Relaxed surfaces of InTa2Se4 (Pmm2)

Miller indices refer to the conventional cell with roughly a = 3.5 Å, b = 8.2 Å, c = 6.0 Å. A slab's termination, or an adsorbate's site, needn't be the most stable one. Unless it was free, the lattice is the bulk crystal's, which may come from another functional.

A (010) slab (4 In, 16 Se and 8 Ta atoms), relaxed in r2SCAN+rVV10:
28
Lattice="6.9291 0 0 3.4509 6.0087 0 0 0 31.2486" pbc="T T F"
In 0.019 0.011 7.819
Se 3.459 2.003 9.798
Se 6.925 2.035 9.909
Se 5.214 4.992 9.909
Se 8.619 4.989 9.894
Ta 3.479 0.103 11.533
Ta 5.095 2.949 11.534
Ta 1.822 2.965 11.533
Ta 10.363 5.999 11.533
Se 6.931 2.023 13.15
Se 5.206 5.003 13.15
Se 8.627 4.994 13.172
Se 3.449 1.997 13.269
In 10.358 5.996 15.505
In 5.168 2.992 15.743
Se 8.639 5.001 17.979
Se 3.437 1.99 18.077
Se 6.946 1.999 18.099
Se 5.192 5.027 18.099
Ta 5.173 2.995 19.715
Ta 8.669 3.107 19.716
Ta 7.012 5.97 19.716
Ta 10.285 5.953 19.715
Se 6.953 1.988 21.34
Se 5.186 5.039 21.34
Se 3.429 1.985 21.355
Se 8.649 5.007 21.451
In 5.209 3.015 23.429

A (010) slab (2 In, 8 Se and 4 Ta atoms), relaxed in r2SCAN+rVV10 with the first 5 atoms held:
14
Lattice="3.4714 0 0 0 5.9968 0 0 0 28.853" pbc="T T F"
In 0 0.003 13.229
Se 0 3.978 15.624
Se 1.736 1.017 15.701
Ta 1.736 3.07 17.316
Ta 0 5.923 17.316
Se 1.736 1.012 7.542
Se 0 3.986 7.471
Ta 1.736 3.07 9.148
Ta 0 5.923 9.146
Se 1.736 1.016 10.771
Se 0 3.973 10.85
Se 1.736 1.031 18.94
Se 0 3.955 19.021
In 0 5.982 21.05
